Relaxed structures: F-43m CdTe(110) on Fm-3m BaSe(100)

3 cells of CdTe(110) on 4 of BaSe(100), with [001] along [001]; the film is strained by +1.3% and −4.5% in the plane and +1.2% along its normal. The learned potential PET-MAD placed the film on the substrate, for up to three pairs of terminations. DFT then relaxed up to 6 Å on each side of the interface, with the rest of the substrate held and the rest of the film rigid, and the same atoms of each slab alone.

The interface (24 Ba, 30 Cd, 24 Se and 30 Te atoms), relaxed in r2SCAN+rVV10:
108
Lattice="4.6734 4.6734 0 -9.3468 9.3468 0 0 0 56" pbc="T T F"
Se 0.002 0.005 7.515
Ba -2.334 2.341 7.537
Ba 2.339 2.34 7.537
Se -4.672 4.679 7.515
Se 0.002 4.679 7.515
Ba -7.008 7.014 7.537
Ba -2.334 7.014 7.537
Se -4.672 9.352 7.515
Ba 0.003 0.005 10.767
Se -2.335 2.343 10.772
Se 2.338 2.343 10.772
Ba -4.67 4.679 10.767
Ba 0.003 4.679 10.767
Se -7.008 7.017 10.772
Se -2.335 7.017 10.772
Ba -4.67 9.352 10.767
Se 0 0 14.087
Ba -2.337 2.337 14.087
Ba 2.337 2.337 14.087
Se -4.673 4.673 14.087
Se 0 4.673 14.087
Ba -7.01 7.01 14.087
Ba -2.337 7.01 14.087
Se -4.673 9.347 14.087
Ba 0 0 17.392
Se -2.337 2.337 17.392
Se 2.337 2.337 17.392
Ba -4.673 4.673 17.392
Ba 0 4.673 17.392
Se -7.01 7.01 17.392
Se -2.337 7.01 17.392
Ba -4.673 9.347 17.392
Ba -2.328 2.345 20.672
Se -0.009 4.709 20.714
Se 4.669 4.667 20.658
Ba -7.001 7.017 20.674
Ba -2.363 6.982 20.715
Se -4.637 9.336 20.716
Ba -7.01 11.682 20.676
Se -0.031 9.314 20.795
Se -2.264 2.384 23.838
Se -6.961 7.081 23.84
Ba 0.016 0.016 23.915
Se 2.321 2.32 23.926
Ba 0.08 4.648 23.961
Ba -4.696 9.425 23.964
Ba -0.071 9.273 24.11
Se -2.463 6.88 24.303
Cd -2.26 7.069 27.008
Te 0.542 6.784 27.148
Te -2.537 9.869 27.152
Te -5.626 13.047 27.275
Cd 1.152 4.262 28.03
Cd -5.057 10.481 28.034
Te -3.35 5.985 29.474
Cd 1.386 7.868 29.563
Cd -9.277 9.403 29.648
Cd -1.464 10.725 29.567
Te -0.44 2.798 29.706
Te -6.534 8.895 29.705
Cd 0.796 3.904 31.954
Te 0.461 6.685 31.954
Cd -2.32 7.019 31.954
Te -2.655 9.801 31.954
Cd -5.436 10.135 31.954
Te -5.77 12.916 31.954
Te -0.318 2.791 34.288
Cd -3.099 3.125 34.288
Te -3.434 5.906 34.288
Cd -6.214 6.24 34.288
Te -6.549 9.022 34.288
Cd -9.33 9.356 34.288
Cd 0.796 3.904 36.622
Te 0.461 6.685 36.622
Cd -2.32 7.019 36.622
Te -2.655 9.801 36.622
Cd -5.436 10.135 36.622
Te -5.77 12.916 36.622
Te -0.318 2.791 38.957
Cd -3.099 3.125 38.957
Te -3.434 5.906 38.957
Cd -6.214 6.24 38.957
Te -6.549 9.022 38.957
Cd -9.33 9.356 38.957
Cd 0.796 3.904 41.291
Te 0.461 6.685 41.291
Cd -2.32 7.019 41.291
Te -2.655 9.801 41.291
Cd -5.436 10.135 41.291
Te -5.77 12.916 41.291
Te -0.318 2.791 43.626
Cd -3.099 3.125 43.625
Te -3.434 5.906 43.626
Cd -6.214 6.24 43.625
Te -6.549 9.022 43.626
Cd -9.33 9.356 43.625
Te 0.42 6.636 45.899
Te -2.695 9.751 45.899
Te -5.811 12.867 45.899
Cd 0.738 3.838 46.055
Cd -2.378 6.953 46.055
Cd -5.493 10.069 46.055
Cd -2.752 3.448 47.66
Cd -5.867 6.564 47.66
Cd -8.983 9.679 47.66
Te -0.197 2.89 48.513
Te -3.313 6.005 48.513
Te -6.428 9.121 48.513

The strained slab of F-43m CdTe(110) alone (30 Cd and 30 Te atoms), relaxed in r2SCAN+rVV10:
60
Lattice="4.6734 4.6734 0 -9.3468 9.3468 0 0 0 34.56" pbc="T T F"
Te 0.568 6.785 6.557
Te -2.547 9.9 6.557
Te -5.663 13.016 6.557
Cd 1.129 4.228 7.409
Cd -1.986 7.343 7.409
Cd -5.102 10.459 7.409
Cd 4.619 4.617 9.015
Cd 1.503 7.733 9.015
Cd -1.612 10.849 9.015
Te -0.373 2.742 9.171
Te -3.488 5.857 9.171
Te -6.604 8.973 9.171
Te 3.563 3.57 11.444
Cd 0.782 3.904 11.444
Te 0.447 6.686 11.444
Cd -2.333 7.02 11.444
Te -2.668 9.802 11.444
Cd -5.449 10.136 11.444
Cd 0.003 0.01 13.778
Te -0.332 2.792 13.778
Cd -3.112 3.126 13.778
Te -3.447 5.907 13.778
Cd -6.228 6.241 13.778
Te -6.563 9.023 13.778
Te 3.563 3.57 16.113
Cd 0.782 3.904 16.113
Te 0.447 6.686 16.113
Cd -2.333 7.02 16.113
Te -2.668 9.802 16.113
Cd -5.449 10.136 16.113
Cd 0.003 0.01 18.447
Te -0.332 2.792 18.447
Cd -3.112 3.126 18.447
Te -3.447 5.907 18.447
Cd -6.228 6.241 18.447
Te -6.563 9.023 18.447
Te 3.563 3.57 20.781
Cd 0.782 3.904 20.781
Te 0.447 6.686 20.781
Cd -2.333 7.02 20.781
Te -2.668 9.802 20.781
Cd -5.449 10.136 20.781
Cd 0.003 0.01 23.116
Te -0.332 2.792 23.116
Cd -3.112 3.126 23.116
Te -3.447 5.907 23.116
Cd -6.228 6.241 23.116
Te -6.563 9.023 23.116
Te 3.522 3.521 25.39
Te 0.406 6.637 25.39
Te -2.709 9.752 25.39
Cd 0.724 3.839 25.545
Cd -2.391 6.954 25.545
Cd -5.507 10.07 25.545
Cd -2.765 3.449 27.151
Cd -5.881 6.564 27.151
Cd -8.996 9.68 27.151
Te -0.211 2.891 28.003
Te -3.326 6.006 28.003
Te -6.442 9.122 28.003
